Relaxed structures: Fm-3m LiF(100) on P63/mmc CuAlO2(10-10)

4 cells of LiF(100) on 1 of CuAlO2(10-10), with [011] along [1-210]; the film is strained by +1.0% and +0.7% in the plane and −0.3% along its normal. The learned potential PET-MAD placed the film on the substrate, for up to three pairs of terminations. DFT then relaxed up to 6 Å on each side of the interface, with the rest of the substrate held and the rest of the film rigid, and the same atoms of each slab alone.

The interface (16 Al, 16 Cu, 36 F, 36 Li and 32 O atoms), relaxed in r2SCAN+rVV10:
136
Lattice="2.8335 0 0 0 11.297 0 0 0 50.4" pbc="T T F"
O 0 0.961 6.91
Cu 0 2.819 6.881
O 2.831 4.678 6.911
Al 1.416 0.203 7.728
Al 1.415 5.437 7.727
O 2.831 6.596 8.438
O 2.833 10.343 8.44
Cu 2.831 8.469 8.538
O 1.417 0.965 9.416
Cu 1.416 2.822 9.414
O 1.416 4.679 9.416
Al 2.833 5.67 10.174
Al 2.833 11.273 10.175
O 1.416 6.624 10.987
Cu 1.418 8.472 10.979
O 1.417 10.319 10.988
O 0 0.956 11.82
Cu 0.001 2.824 11.817
O 2.833 4.691 11.819
Al 1.417 0 12.637
Al 1.417 5.649 12.637
O 0 6.611 13.455
Cu 0 8.473 13.455
O 0 10.334 13.455
O 1.417 0.963 14.273
Cu 1.417 2.824 14.273
O 1.417 4.686 14.273
Al 0 0 15.091
Al 0 5.649 15.091
O 1.417 6.611 15.909
Cu 1.417 8.473 15.909
O 1.417 10.334 15.909
O 0 0.963 16.727
Cu 0 2.824 16.727
O 0 4.686 16.727
Al 1.417 0 17.544
Al 1.417 5.649 17.544
O 0 6.611 18.362
Cu 0 8.473 18.362
O 0 10.334 18.362
O 1.417 0.963 19.18
Cu 1.417 2.824 19.18
O 1.417 4.686 19.18
Al 0 0 19.998
Al 0 5.649 19.998
O 1.417 6.612 20.807
Cu 1.417 8.483 20.81
O 1.417 10.343 20.826
O 0.002 0.974 21.648
Cu 0.001 2.815 21.635
O 0.001 4.669 21.635
Al 1.418 5.629 22.423
Al 1.418 0.026 22.504
O 0.001 6.624 23.187
Cu 0.001 8.507 23.176
O 0.002 10.363 23.271
Cu 1.417 2.826 24.058
O 1.417 0.977 24.186
O 1.417 4.694 24.155
Al 0.001 5.824 24.832
Al 0.001 11.235 25.029
Cu 1.418 8.437 25.354
O 1.417 6.589 25.673
O 1.418 10.25 25.678
F 0.001 0.924 26.608
Li 1.419 1.998 27.281
Li 1.419 9.822 27.536
F 0.002 3.284 27.643
Li 1.417 7.133 27.648
F 0.002 8.626 27.775
Li 1.417 4.59 27.87
F 0.001 5.864 27.927
F 1.42 1.65 29.527
F 1.419 10.241 29.515
Li 0.001 3.084 29.614
Li 0.002 0.302 29.69
Li 0 8.679 29.657
F 1.419 4.459 29.782
Li 2.833 5.926 29.781
F 1.418 7.331 29.784
F 0.003 0.272 31.626
Li 1.418 10.154 31.643
Li 1.419 1.694 31.657
F 0.002 3.044 31.667
Li 1.417 4.483 31.683
F 0.002 5.912 31.717
Li 1.417 7.33 31.687
F 0.002 8.788 31.654
Li 0.002 0.267 33.65
F 1.419 1.679 33.65
Li 0.002 3.091 33.65
F 1.419 4.503 33.65
Li 0.002 5.916 33.65
F 1.419 7.328 33.65
Li 0.002 8.74 33.65
F 1.419 10.152 33.65
F 0.002 0.267 35.627
Li 1.419 1.679 35.627
F 0.002 3.091 35.627
Li 1.419 4.503 35.627
F 0.002 5.916 35.627
Li 1.419 7.328 35.627
F 0.002 8.74 35.627
Li 1.419 10.152 35.627
Li 0.002 0.267 37.604
F 1.419 1.679 37.604
Li 0.002 3.091 37.604
F 1.419 4.503 37.604
Li 0.002 5.916 37.604
F 1.419 7.328 37.604
Li 0.002 8.74 37.604
F 1.419 10.152 37.604
F 0.002 0.267 39.58
Li 1.419 1.679 39.58
F 0.002 3.091 39.58
Li 1.419 4.503 39.58
F 0.002 5.916 39.58
Li 1.419 7.328 39.58
F 0.002 8.74 39.58
Li 1.419 10.152 39.58
Li 0.007 0.269 41.57
F 1.421 1.679 41.558
Li 0.007 3.093 41.57
F 1.421 4.503 41.558
Li 0.007 5.918 41.57
F 1.421 7.327 41.558
Li 0.007 8.742 41.57
F 1.421 10.151 41.558
Li 1.42 1.677 43.494
Li 1.42 4.502 43.494
Li 1.42 7.326 43.494
Li 1.42 10.15 43.494
F 0.007 0.267 43.575
F 0.007 3.091 43.575
F 0.007 5.915 43.575
F 0.007 8.739 43.575

The strained slab of Fm-3m LiF(100) alone (36 F and 36 Li atoms), relaxed in r2SCAN+rVV10:
72
Lattice="2.8335 0 0 0 11.297 0 0 0 30.24" pbc="T T F"
F 0.006 0.265 7.186
Li 1.421 1.674 7.246
F 0.006 3.089 7.186
Li 1.425 4.499 7.246
F 0.007 5.913 7.186
Li 1.421 7.323 7.246
F 0.005 8.737 7.187
Li 1.42 10.148 7.245
Li 0.002 0.264 9.177
F 1.422 1.677 9.188
Li 0.003 3.088 9.176
F 1.423 4.501 9.188
Li 0.004 5.913 9.176
F 1.422 7.325 9.188
Li 0.003 8.737 9.176
F 1.422 10.15 9.189
F 0.004 0.265 11.166
Li 1.419 1.677 11.166
F 0.005 3.089 11.165
Li 1.42 4.501 11.166
F 0.005 5.914 11.165
Li 1.421 7.326 11.165
F 0.004 8.738 11.165
Li 1.419 10.15 11.166
Li 0.003 0.266 13.146
F 1.42 1.678 13.146
Li 0.003 3.09 13.146
F 1.42 4.502 13.146
Li 0.003 5.914 13.146
F 1.42 7.327 13.146
Li 0.003 8.739 13.146
F 1.42 10.151 13.146
F 0.003 0.266 15.123
Li 1.42 1.678 15.123
F 0.003 3.09 15.123
Li 1.42 4.502 15.123
F 0.003 5.914 15.123
Li 1.42 7.327 15.123
F 0.003 8.739 15.123
Li 1.42 10.151 15.123
Li 0.003 0.266 17.099
F 1.42 1.678 17.099
Li 0.003 3.09 17.099
F 1.42 4.502 17.099
Li 0.003 5.914 17.099
F 1.42 7.327 17.099
Li 0.003 8.739 17.099
F 1.42 10.151 17.099
F 0.003 0.266 19.076
Li 1.42 1.678 19.076
F 0.003 3.09 19.076
Li 1.42 4.502 19.076
F 0.003 5.914 19.076
Li 1.42 7.327 19.076
F 0.003 8.739 19.076
Li 1.42 10.151 19.076
Li 0.008 0.268 21.066
F 1.423 1.677 21.054
Li 0.008 3.092 21.066
F 1.423 4.502 21.054
Li 0.008 5.916 21.066
F 1.423 7.326 21.054
Li 0.008 8.741 21.066
F 1.423 10.15 21.054
Li 1.421 1.676 22.99
Li 1.421 4.5 22.99
Li 1.421 7.324 22.99
Li 1.421 10.149 22.99
F 0.008 0.265 23.071
F 0.008 3.09 23.071
F 0.008 5.914 23.071
F 0.008 8.738 23.071
